Relaxed structures from a DFT study of a C vacancy near the interface of SiO2 on the polar faces of 4H-SiC

They can include metastable forms and reference structures, such as a clean host or a free molecule. Learned potentials proposed many of the starting structures, and made any amorphous part.

A periodic cell (C90H8O63Si120, charge +3, net moment 1 μB), relaxed in r2SCAN:
281
Lattice="11.0972 0 0 -0.4268 11.089 0 -0.8096 0.6209 25.9901" pbc="T T T"
C 4.055 4.636 0.496
C 4.925 1.639 0.644
C 3.166 7.625 0.613
C 7.956 1.043 0.724
C 1.879 2.385 0.748
C 0.964 5.303 0.713
C 6.155 6.863 0.693
C 8.272 9.028 0.693
C 2.312 10.563 0.747
C 10.845 0.114 0.752
C 10.005 3.053 0.777
C 7.027 3.891 0.77
C 9.179 6.069 0.805
C 0.177 8.29 0.802
C 5.301 9.819 0.775
Si 2.746 5.849 1.143
Si 3.617 2.903 1.213
Si 7.037 10.326 1.244
Si 6.592 2.177 1.33
Si 5.73 5.129 1.272
Si 7.852 7.324 1.333
Si 4.874 8.083 1.284
Si 1.893 8.82 1.298
Si 4.027 11.047 1.32
Si 1.448 0.667 1.354
Si 0.595 3.581 1.363
Si 8.733 4.318 1.373
Si -0.231 6.583 1.419
Si 9.976 9.505 1.357
Si 9.629 1.369 1.477
C 2.743 5.842 3.119
C 1.462 0.673 3.25
C 6.589 2.154 3.23
C 3.613 2.898 3.157
C 5.723 5.113 3.188
C 7.871 7.322 3.228
C 4.881 8.067 3.217
C 1.896 8.804 3.238
C 7.033 10.316 3.184
C 4.032 11.04 3.248
C 9.596 1.393 3.323
C 0.611 3.612 3.255
C 8.729 4.361 3.257
C -0.226 6.574 3.284
C 9.998 9.524 3.252
Si 3.606 9.305 3.684
Si 6.181 0.436 3.84
Si 3.168 1.188 3.832
Si 5.304 3.389 3.826
Si 2.329 4.122 3.807
Si 7.433 5.596 3.841
Si 4.438 6.327 3.801
Si 1.488 7.058 3.832
Si 6.602 8.58 3.814
Si 0.2 1.903 3.908
Si 8.295 2.637 3.878
Si 10.438 4.844 3.88
Si 9.578 7.807 3.872
Si 0.607 10.04 3.857
Si 8.727 10.76 3.884
C 6.164 0.412 5.745
C 3.174 1.159 5.745
C 5.304 3.388 5.738
C 2.332 4.122 5.733
C 7.435 5.601 5.744
C 4.433 6.356 5.717
C 1.498 7.078 5.738
C 6.572 8.584 5.725
C 0.195 1.901 5.792
C 8.29 2.635 5.769
C 10.438 4.854 5.769
C 9.576 7.815 5.764
C 0.637 10.039 5.759
C 8.726 10.764 5.777
Si 1.468 0.681 6.408
Si 9.576 1.408 6.395
Si 6.585 2.162 6.385
Si 3.611 2.907 6.387
Si 0.626 3.629 6.391
Si 8.723 4.365 6.377
Si 5.736 5.11 6.366
Si 2.751 5.833 6.387
Si -0.241 6.577 6.378
Si 7.865 7.32 6.367
Si 4.935 8.014 6.393
Si 1.805 8.77 6.428
Si 9.998 9.532 6.399
Si 7.024 10.288 6.4
Si 4.06 11.141 6.432
C 7.86 7.34 8.245
C 1.476 0.676 8.287
C 9.575 1.409 8.275
C 6.578 2.14 8.269
C 3.607 2.887 8.28
C 0.629 3.632 8.277
C 8.724 4.367 8.26
C 5.721 5.115 8.252
C 2.748 5.847 8.276
C -0.224 6.587 8.255
C 4.865 8.086 8.252
C 1.913 8.807 8.276
C 10.013 9.544 8.277
C 7.011 10.292 8.282
C 4.028 11.019 8.284
Si 7.873 0.931 8.927
Si 1.903 2.406 8.93
Si 10.019 3.127 8.892
Si 7.003 3.869 8.865
Si 4.018 4.611 8.912
Si 1.042 5.35 8.922
Si 9.154 6.107 8.855
Si 6.161 6.837 8.878
Si 3.178 7.561 8.925
Si 0.177 8.3 8.914
Si 8.296 9.063 8.898
Si 5.315 9.798 8.929
Si 2.319 10.538 8.927
Si -0.667 11.277 8.914
Si 4.885 1.677 8.955
C 6.991 3.865 10.734
C 9.149 6.116 10.723
C 7.876 0.934 10.828
C 1.91 2.408 10.824
C 10.021 3.126 10.783
C 4.008 4.612 10.811
C 1.043 5.349 10.824
C 6.149 6.851 10.766
C 3.185 7.575 10.817
C 0.19 8.295 10.8
C 8.296 9.076 10.786
C 5.304 9.796 10.82
C 2.328 10.528 10.801
C -0.663 11.279 10.795
C 4.884 1.66 10.88
Si 8.714 4.375 11.243
Si 5.723 5.106 11.336
Si 7.871 7.349 11.338
Si 1.474 0.678 11.42
Si -0.256 6.559 11.434
Si 1.893 8.807 11.434
Si 10.018 9.552 11.408
Si 7.011 10.299 11.449
Si 9.589 1.413 11.465
Si 6.614 2.165 11.485
Si 3.596 2.903 11.517
Si 0.62 3.622 11.463
Si 2.747 5.856 11.465
Si 4.884 8.081 11.468
Si 4.018 11.005 11.495
C 8.683 4.397 13.064
C 5.733 5.112 13.224
C 1.487 0.674 13.266
C -0.286 6.515 13.346
C 7.87 7.349 13.251
C 1.873 8.803 13.299
C 10.018 9.544 13.271
C 7.012 10.302 13.328
C 9.609 1.415 13.396
C 6.647 2.18 13.423
C 0.606 3.604 13.367
C 2.763 5.872 13.364
C 4.899 8.078 13.398
C 4.018 10.989 13.405
C 3.602 2.93 13.481
Si 7.446 5.615 13.483
Si 10.306 4.738 13.938
Si 4.501 6.34 13.934
Si 1.418 7.09 13.929
Si 9.599 7.812 13.87
Si 0.619 10.049 13.903
Si 8.732 10.761 13.937
Si 6.159 0.434 13.993
Si 3.166 1.149 13.983
Si 0.242 1.863 13.999
Si 8.422 2.775 13.98
Si 5.369 3.418 13.983
Si 6.619 8.582 13.974
Si 2.254 4.199 14.054
Si 3.541 9.233 14.055
C 9.353 3.814 15.322
H 1.263 7.177 15.373
O 4.797 6.183 15.538
O 9.483 7.923 15.487
O 0.667 10.214 15.54
O 6.045 0.424 15.598
O 2.959 1.023 15.604
O 0.44 1.658 15.648
O 5.622 3.699 15.581
O 1.94 4.501 15.648
O 6.962 8.575 15.589
O 8.728 10.511 15.563
O 3.322 8.937 15.657
Si 1.532 0.545 16.246
Si 8.457 9.011 16.157
H 9.267 3.946 16.396
Si 5.192 4.948 16.537
H 10.398 1.78 17.14
Si 2.383 5.127 17.102
O 2.451 6.742 17.088
Si 3.076 8.245 17.136
Si 6.216 0.733 17.171
O 7.445 1.77 17.311
O 3.864 4.53 17.343
O 6.252 5.336 17.674
O 8.733 8.954 17.713
O 4.876 1.44 17.753
O 4.543 8.174 17.789
O 1.22 11.508 17.838
O 6.087 10.386 17.866
O 10 1.521 17.981
O 2.081 9.109 18.067
O 1.496 4.573 18.327
Si 8.584 2.145 18.403
O 8.697 3.772 18.515
O 8.94 6.476 18.696
Si 5.574 9.058 18.656
Si 8.381 7.977 18.959
Si 1.469 10.326 18.956
O 6.769 8.054 19.066
Si 4.552 2.214 19.151
O 2.99 2.603 19.274
Si 5.873 5.049 19.276
O 5.49 3.486 19.379
Si 8.692 5.075 19.489
O 0.049 10.018 19.643
Si 1.876 3.695 19.659
O 8.123 1.449 19.787
H 4.805 5.923 19.75
O 4.838 9.558 19.986
O 7.22 5.234 20.149
O 0.521 2.99 20.199
O 2.494 10.672 20.179
O 4.964 1.169 20.305
O 9.046 8.581 20.286
O 9.797 4.865 20.639
Si 4.047 10.769 20.678
Si 10.082 9.699 20.816
O 2.427 4.651 20.877
Si 8.656 1.167 21.282
Si -0.524 3.599 21.292
O 9.24 10.988 21.313
O 9.51 2.476 21.731
O 1.051 6.709 21.747
O -0.23 9.045 22.078
O 7.347 0.928 22.23
Si 1.639 5.252 22.164
O 4.506 10.665 22.232
O 0.398 4.226 22.497
Si 0.189 7.649 22.739
Si 5.615 11.515 23.064
O 9.961 6.809 23.196
O 2.522 5.517 23.505
O 5.219 1.558 23.849
O 1.131 7.922 24.047
O 8.814 4.475 24.102
O 4.116 3.704 24.228
O 9.766 2.043 24.315
O 5.082 5.988 24.314
O 3.938 8.187 24.264
O 6.687 8.236 24.277
O 2.395 10.125 24.333
O 8.706 10.376 24.329
O 6.146 10.644 24.316
O -0.007 11.234 24.328
O 2.607 1.599 24.367
Si 9.588 5.886 24.454
Si 3.673 5.181 24.584
Si 4.069 2.206 24.733
Si 2.437 8.562 24.735
Si 5.323 7.513 24.797
Si 7.314 9.669 24.817
Si 1.493 11.325 24.877
Si 9.624 11.632 24.865
Si 8.79 3.13 25.028
O 7.442 2.142 25.323
O -0.098 5.654 25.281
O 8.565 6.784 25.355
H 0.987 3.021 25.642
H 6.248 4.499 25.664
H -0.643 8.863 25.695
H 4.466 10.454 25.67

A periodic cell (C90H8O63Si120, charge +4), relaxed in r2SCAN:
281
Lattice="11.0972 0 0 -0.4268 11.089 0 -0.8096 0.6209 25.9901" pbc="T T T"
C 4.055 4.633 0.491
C 4.926 1.634 0.637
C 3.17 7.624 0.605
C 10.85 0.11 0.742
C 7.961 1.04 0.706
C 1.881 2.383 0.74
C 0.959 5.29 0.689
C 6.162 6.859 0.685
C 8.28 9.025 0.684
C 2.315 10.562 0.738
C 10.006 3.045 0.764
C 7.025 3.885 0.76
C 9.19 6.055 0.777
C 0.186 8.289 0.791
C 5.303 9.816 0.764
Si 2.752 5.857 1.141
Si 3.619 2.903 1.21
Si 7.034 10.324 1.236
Si 6.586 2.174 1.325
Si 5.729 5.128 1.27
Si 7.851 7.333 1.332
Si 4.876 8.084 1.281
Si 1.901 8.824 1.296
Si 4.027 11.046 1.316
Si 1.45 0.664 1.35
Si 0.59 3.572 1.362
Si 8.731 4.309 1.365
Si -0.226 6.597 1.423
Si 9.977 9.507 1.355
Si 9.631 1.364 1.473
C 2.744 5.84 3.11
C 1.465 0.67 3.244
C 6.592 2.148 3.222
C 3.615 2.895 3.151
C 0.614 3.609 3.247
C 8.731 4.357 3.245
C 5.724 5.11 3.181
C 7.877 7.318 3.22
C 4.883 8.065 3.21
C 1.9 8.803 3.233
C 10.003 9.522 3.246
C 7.036 10.311 3.174
C 4.034 11.036 3.243
C 9.599 1.388 3.315
C -0.222 6.572 3.275
Si 3.609 9.303 3.692
Si 6.182 0.43 3.837
Si 3.171 1.186 3.832
Si 5.305 3.386 3.823
Si 2.333 4.12 3.803
Si 7.434 5.592 3.837
Si 4.44 6.327 3.797
Si 1.495 7.06 3.83
Si 6.602 8.578 3.81
Si 0.203 1.898 3.904
Si 8.296 2.633 3.872
Si 10.439 4.841 3.874
Si 9.579 7.809 3.872
Si 0.611 10.038 3.857
Si 8.728 10.755 3.88
C 6.166 0.404 5.738
C 3.176 1.157 5.744
C 5.306 3.384 5.732
C 2.337 4.121 5.725
C 7.437 5.598 5.734
C 4.435 6.354 5.71
C 1.504 7.076 5.733
C 6.573 8.581 5.717
C 0.198 1.898 5.786
C 8.292 2.63 5.759
C 10.441 4.852 5.758
C 9.579 7.812 5.76
C 0.638 10.037 5.759
C 8.726 10.757 5.769
Si 1.469 0.68 6.41
Si 9.576 1.402 6.384
Si 6.587 2.154 6.377
Si 3.613 2.905 6.389
Si 0.631 3.629 6.38
Si 8.725 4.362 6.366
Si 5.736 5.108 6.359
Si 2.756 5.831 6.389
Si -0.234 6.575 6.372
Si 7.865 7.319 6.361
Si 4.943 8.005 6.397
Si 1.808 8.768 6.428
Si 9.999 9.53 6.401
Si 7.026 10.282 6.402
Si 4.062 11.138 6.432
C 8.727 4.362 8.245
C 5.721 5.116 8.238
C -0.214 6.586 8.244
C 7.858 7.338 8.232
C 1.476 0.675 8.292
C 9.574 1.396 8.26
C 6.578 2.128 8.257
C 3.61 2.887 8.282
C 0.64 3.632 8.262
C 2.756 5.843 8.278
C 4.872 8.079 8.256
C 1.92 8.804 8.275
C 10.012 9.541 8.279
C 7.014 10.284 8.284
C 4.03 11.011 8.282
Si 6.991 3.861 8.841
Si 9.159 6.117 8.831
Si 7.876 0.923 8.927
Si 1.905 2.407 8.937
Si 10.033 3.113 8.861
Si 4.03 4.609 8.928
Si 1.05 5.347 8.922
Si 6.171 6.826 8.892
Si 3.185 7.556 8.931
Si 0.182 8.3 8.911
Si 8.297 9.05 8.912
Si 5.319 9.789 8.934
Si 2.321 10.535 8.929
Si -0.667 11.273 8.92
Si 4.884 1.67 8.952
C 10.049 3.097 10.731
C 6.978 3.852 10.69
C 9.159 6.126 10.678
C 7.876 0.926 10.832
C 1.905 2.415 10.836
C 4.034 4.613 10.828
C 1.05 5.347 10.827
C 6.16 6.837 10.781
C 3.191 7.572 10.824
C 0.194 8.301 10.793
C 8.294 9.05 10.8
C 5.307 9.788 10.826
C 2.325 10.528 10.805
C -0.671 11.281 10.805
C 4.876 1.652 10.87
Si 8.711 4.375 11.114
Si 1.466 0.684 11.431
Si 5.761 5.101 11.403
Si -0.262 6.566 11.418
Si 7.874 7.31 11.403
Si 1.892 8.805 11.441
Si 10.008 9.551 11.418
Si 9.58 1.43 11.485
Si 6.603 2.169 11.472
Si 3.596 2.909 11.525
Si 0.601 3.631 11.486
Si 2.759 5.849 11.479
Si 4.896 8.068 11.484
Si 7.017 10.286 11.461
Si 4.017 11.002 11.501
C 8.765 4.313 12.839
C 1.482 0.676 13.277
C 5.828 5.074 13.273
C -0.281 6.532 13.312
C 7.908 7.261 13.29
C 1.88 8.795 13.305
C 10.021 9.555 13.279
C 7.023 10.275 13.339
C 9.589 1.445 13.448
C 6.623 2.173 13.395
C 0.573 3.624 13.422
C 2.79 5.859 13.374
C 4.925 8.052 13.411
C 4.021 10.975 13.408
C 3.589 2.921 13.475
Si 7.631 5.444 13.83
Si 8.351 2.877 13.92
Si 10.198 4.798 13.887
Si 1.419 7.078 13.934
Si 9.594 7.819 13.883
Si 0.616 10.051 13.921
Si 6.164 0.428 14.001
Si 3.163 1.15 13.996
Si 0.229 1.877 14.035
Si 5.348 3.416 13.999
Si 4.555 6.302 13.957
Si 6.66 8.53 13.996
Si 8.726 10.775 13.969
Si 2.244 4.202 14.086
Si 3.552 9.217 14.071
C 8.705 4.421 15.162
H 1.251 7.153 15.377
O 9.534 7.947 15.502
O 6.046 0.429 15.6
O 2.962 1.022 15.614
O 5.529 3.635 15.613
O 4.813 6.16 15.566
O 6.993 8.557 15.611
O 0.669 10.222 15.554
O 8.733 10.514 15.586
O 0.447 1.671 15.674
O 1.97 4.491 15.679
O 3.322 8.927 15.665
H 8.675 4.468 16.249
Si 8.486 9.007 16.179
Si 1.537 0.549 16.267
Si 5.189 4.915 16.564
Si 2.386 5.131 17.136
O 2.437 6.746 17.098
Si 6.231 0.734 17.178
H 10.452 1.828 17.201
Si 3.079 8.24 17.15
O 7.463 1.77 17.299
O 3.868 4.556 17.408
O 6.275 5.289 17.681
O 8.758 8.96 17.735
O 4.894 1.435 17.774
O 4.549 8.169 17.791
O 6.1 10.38 17.862
O 1.229 11.514 17.855
O 10.012 1.512 17.999
O 2.087 9.114 18.073
O 1.489 4.567 18.35
Si 8.597 2.154 18.395
O 8.722 3.778 18.491
O 8.956 6.478 18.694
Si 5.585 9.053 18.653
Si 8.392 7.974 18.969
Si 1.472 10.323 18.968
O 6.78 8.049 19.062
Si 4.564 2.207 19.172
O 3.001 2.595 19.284
Si 5.895 5.034 19.288
O 5.502 3.475 19.415
Si 8.714 5.072 19.477
O 0.047 10.016 19.644
Si 1.884 3.682 19.672
O 8.118 1.467 19.782
H 4.838 5.923 19.76
O 4.848 9.554 19.982
O 0.538 2.968 20.222
O 7.249 5.221 20.152
O 2.494 10.658 20.196
O 4.963 1.159 20.329
O 9.047 8.574 20.304
O 9.822 4.86 20.626
Si 4.05 10.755 20.682
Si 10.078 9.703 20.815
O 2.433 4.643 20.891
Si 8.653 1.173 21.272
Si -0.518 3.592 21.293
O 9.236 10.993 21.307
O 9.506 2.48 21.737
O 1.057 6.711 21.746
O -0.226 9.059 22.082
O 7.349 0.927 22.229
Si 1.636 5.251 22.164
O 4.511 10.641 22.238
O 0.391 4.233 22.508
Si 0.193 7.658 22.726
Si 5.617 11.507 23.053
O 9.959 6.816 23.18
O 2.512 5.518 23.515
O 5.221 1.546 23.847
O 1.128 7.925 24.044
O 8.807 4.474 24.095
O 4.125 3.703 24.225
O 9.761 2.035 24.309
O 5.085 5.984 24.311
O 3.944 8.186 24.259
O 6.701 8.225 24.277
O 2.405 10.126 24.329
O 8.715 10.365 24.323
O 6.151 10.639 24.313
O -0.002 11.23 24.319
O 2.604 1.604 24.362
Si 9.583 5.883 24.42
Si 3.675 5.178 24.573
Si 4.071 2.202 24.719
Si 2.44 8.562 24.72
Si 5.327 7.51 24.785
Si 7.319 9.665 24.804
Si 1.498 11.325 24.864
Si 9.63 11.623 24.851
Si 8.788 3.123 25.014
O 7.435 2.138 25.317
O -0.112 5.691 25.279
O 8.575 6.784 25.352
H 0.988 3.02 25.634
H 6.243 4.491 25.654
H -0.636 8.862 25.684
H 4.466 10.451 25.66

A periodic cell (C90H8O63Si120, net moment 2 μB), relaxed in r2SCAN:
281
Lattice="11.0972 0 0 -0.4268 11.089 0 -0.8096 0.6209 25.9901" pbc="T T T"
C 4.065 4.623 0.495
C 4.937 1.628 0.632
C 3.175 7.61 0.605
C 7.966 1.032 0.728
C 0.973 5.29 0.718
C 6.168 6.849 0.675
C 8.281 9.018 0.692
C 2.324 10.547 0.745
C 10.857 0.101 0.756
C 1.89 2.37 0.753
C 10.016 3.042 0.778
C 7.036 3.881 0.767
C 9.185 6.057 0.807
C 0.183 8.275 0.783
C 5.311 9.806 0.762
Si 3.631 2.886 1.226
Si 2.756 5.84 1.156
Si 6.6 2.167 1.337
Si 5.741 5.121 1.282
Si 7.855 7.313 1.342
Si 4.885 8.071 1.296
Si 1.899 8.802 1.316
Si 7.039 10.313 1.259
Si 4.042 11.032 1.34
Si 1.466 0.648 1.372
Si 0.608 3.567 1.377
Si 8.739 4.309 1.383
Si -0.225 6.574 1.425
Si 9.99 9.488 1.369
Si 9.638 1.355 1.488
C 2.749 5.828 3.113
C 6.599 2.147 3.226
C 3.625 2.883 3.158
C 5.726 5.106 3.185
C 7.872 7.317 3.228
C 4.893 8.047 3.172
C 1.901 8.78 3.205
C 7.04 10.306 3.181
C 4.05 11.032 3.221
C 1.48 0.651 3.255
C 9.608 1.379 3.325
C 0.621 3.595 3.257
C 8.734 4.35 3.256
C -0.226 6.56 3.279
C 10.012 9.51 3.254
Si 5.313 3.382 3.835
Si 2.344 4.109 3.814
Si 7.434 5.591 3.847
Si 4.443 6.337 3.81
Si 1.493 7.052 3.84
Si 6.58 8.57 3.826
Si 3.621 9.283 3.791
Si 6.183 0.427 3.852
Si 3.199 1.157 3.851
Si 0.22 1.879 3.916
Si 8.303 2.627 3.885
Si 10.444 4.832 3.886
Si 9.579 7.796 3.881
Si 0.641 10.005 3.873
Si 8.736 10.739 3.891
C 6.211 0.444 5.744
C 5.314 3.395 5.739
C 2.348 4.095 5.73
C 7.43 5.602 5.74
C 4.42 6.38 5.714
C 1.465 7.024 5.735
C 6.508 8.593 5.725
C 3.217 1.124 5.758
C 0.219 1.87 5.793
C 8.308 2.633 5.767
C 10.438 4.833 5.766
C 9.56 7.802 5.766
C 0.703 9.986 5.772
C 8.75 10.739 5.775
Si 1.511 0.639 6.405
Si 9.589 1.387 6.385
Si 6.596 2.159 6.379
Si 3.628 2.871 6.388
Si 0.641 3.611 6.38
Si 8.723 4.362 6.37
Si 5.713 5.141 6.357
Si 2.753 5.821 6.377
Si -0.241 6.563 6.371
Si 7.816 7.34 6.359
Si 4.715 8.175 6.374
Si 1.972 8.694 6.427
Si 10.042 9.509 6.399
Si 7.023 10.279 6.392
Si 4.12 11.018 6.436
C 8.725 4.363 8.249
C 5.715 5.125 8.242
C -0.222 6.582 8.249
C 7.846 7.343 8.235
C 1.485 0.664 8.295
C 9.578 1.392 8.259
C 6.581 2.138 8.263
C 3.613 2.886 8.288
C 0.642 3.625 8.259
C 2.751 5.843 8.281
C 4.858 8.087 8.278
C 1.903 8.79 8.312
C 10.014 9.534 8.283
C 7.011 10.286 8.287
C 4.043 11.037 8.326
Si 6.986 3.871 8.841
Si 9.15 6.12 8.829
Si 7.873 0.924 8.919
Si 1.909 2.399 8.929
Si 10.035 3.109 8.854
Si 4.026 4.613 8.921
Si 1.045 5.346 8.914
Si 6.146 6.847 8.883
Si 3.18 7.563 8.943
Si 0.189 8.299 8.914
Si 8.293 9.053 8.905
Si 5.308 9.792 8.942
Si 2.334 10.523 8.93
Si -0.662 11.267 8.912
Si 4.885 1.667 8.957
C 10.046 3.1 10.717
C 6.979 3.857 10.694
C 9.153 6.126 10.68
C 7.874 0.929 10.833
C 1.905 2.412 10.837
C 4.031 4.614 10.831
C 1.045 5.346 10.827
C 6.157 6.839 10.788
C 3.186 7.568 10.844
C 0.186 8.297 10.805
C 8.292 9.052 10.803
C 5.308 9.789 10.844
C 2.325 10.526 10.818
C -0.67 11.278 10.806
C 4.879 1.661 10.885
Si 8.726 4.361 11.113
Si 1.469 0.678 11.422
Si 5.764 5.1 11.398
Si -0.265 6.564 11.409
Si 7.874 7.306 11.396
Si 1.891 8.801 11.436
Si 10.009 9.547 11.409
Si 9.584 1.43 11.462
Si 6.604 2.172 11.464
Si 3.597 2.907 11.513
Si 0.599 3.625 11.466
Si 2.757 5.845 11.471
Si 4.896 8.065 11.48
Si 7.018 10.286 11.454
Si 4.02 11.005 11.494
C 8.734 4.344 12.838
C 1.472 0.681 13.28
C 5.809 5.086 13.282
C -0.291 6.537 13.313
C 7.894 7.277 13.296
C 1.872 8.8 13.311
C 10.011 9.564 13.28
C 7.018 10.285 13.343
C 9.581 1.457 13.443
C 6.617 2.182 13.398
C 0.56 3.63 13.422
C 2.777 5.861 13.378
C 4.914 8.059 13.423
C 4.015 10.985 13.416
C 3.577 2.925 13.477
Si 7.631 5.443 13.812
Si 8.351 2.884 13.898
Si 10.19 4.797 13.867
Si 4.548 6.302 13.94
Si 1.414 7.076 13.914
Si 9.59 7.82 13.863
Si 0.613 10.05 13.903
Si 8.725 10.783 13.947
Si 6.165 0.432 13.979
Si 3.159 1.151 13.978
Si 0.222 1.878 14.007
Si 5.343 3.417 13.977
Si 6.657 8.532 13.98
Si 3.551 9.22 14.049
Si 2.241 4.198 14.059
C 8.714 4.413 15.164
H 1.25 7.149 15.361
O 9.532 7.953 15.495
O 6.052 0.433 15.595
O 2.955 1.032 15.61
O 5.507 3.627 15.61
O 4.786 6.166 15.571
O 6.984 8.571 15.615
O 0.665 10.218 15.551
O 8.731 10.528 15.581
O 0.427 1.666 15.67
O 1.986 4.48 15.678
O 3.321 8.945 15.667
Si 8.483 9.016 16.148
Si 1.528 0.551 16.239
H 8.694 4.454 16.25
Si 5.181 4.915 16.538
H 10.396 1.754 17.1
Si 2.393 5.131 17.114
O 2.436 6.748 17.111
Si 3.075 8.244 17.125
Si 6.216 0.749 17.156
O 7.442 1.787 17.319
O 3.875 4.568 17.426
O 6.271 5.282 17.668
O 8.752 8.967 17.716
O 4.88 1.458 17.755
O 4.54 8.174 17.793
O 1.224 11.509 17.84
O 6.074 10.407 17.878
O 10.01 1.53 17.959
O 2.09 9.107 18.079
O 1.494 4.577 18.341
Si 8.6 2.156 18.387
O 8.719 3.778 18.519
Si 5.573 9.065 18.644
O 8.948 6.484 18.703
Si 8.387 7.989 18.948
Si 1.475 10.328 18.95
O 6.775 8.065 19.054
Si 4.554 2.214 19.156
O 2.99 2.597 19.29
Si 5.881 5.039 19.265
O 5.487 3.483 19.426
Si 8.701 5.079 19.487
O 0.057 10.017 19.65
Si 1.879 3.698 19.663
H 4.831 5.934 19.739
O 8.151 1.455 19.777
O 4.841 9.547 19.987
O 7.228 5.232 20.144
O 0.524 2.991 20.205
O 2.498 10.67 20.182
O 4.968 1.158 20.3
O 9.042 8.588 20.284
O 9.803 4.87 20.644
Si 4.053 10.761 20.679
Si 10.087 9.695 20.819
O 2.433 4.648 20.884
Si 8.664 1.169 21.278
Si -0.52 3.603 21.298
O 9.251 10.991 21.31
O 9.514 2.479 21.73
O 1.046 6.698 21.745
O -0.232 9.03 22.076
O 7.348 0.929 22.209
Si 1.647 5.25 22.176
O 4.518 10.661 22.229
O 0.405 4.221 22.5
Si 0.19 7.637 22.75
Si 5.624 11.518 23.067
O 9.961 6.795 23.197
O 2.528 5.519 23.508
O 5.226 1.569 23.829
O 1.142 7.911 24.037
O 8.834 4.454 24.092
O 4.097 3.694 24.203
O 9.774 2.027 24.314
O 5.084 5.978 24.293
O 3.943 8.172 24.252
O 6.684 8.242 24.259
O 2.392 10.106 24.321
O 8.713 10.371 24.324
O 6.166 10.648 24.304
O 0.003 11.229 24.324
O 2.624 1.573 24.355
Si 9.588 5.872 24.465
Si 3.68 5.171 24.597
Si 4.075 2.201 24.74
Si 2.447 8.549 24.748
Si 5.33 7.501 24.8
Si 7.322 9.663 24.827
Si 1.504 11.309 24.892
Si 9.638 11.619 24.881
Si 8.803 3.116 25.04
O 7.451 2.134 25.319
O -0.096 5.658 25.278
O 8.542 6.754 25.346
H 0.998 3.002 25.648
H 6.26 4.492 25.662
H -0.658 8.846 25.678
H 4.475 10.447 25.659
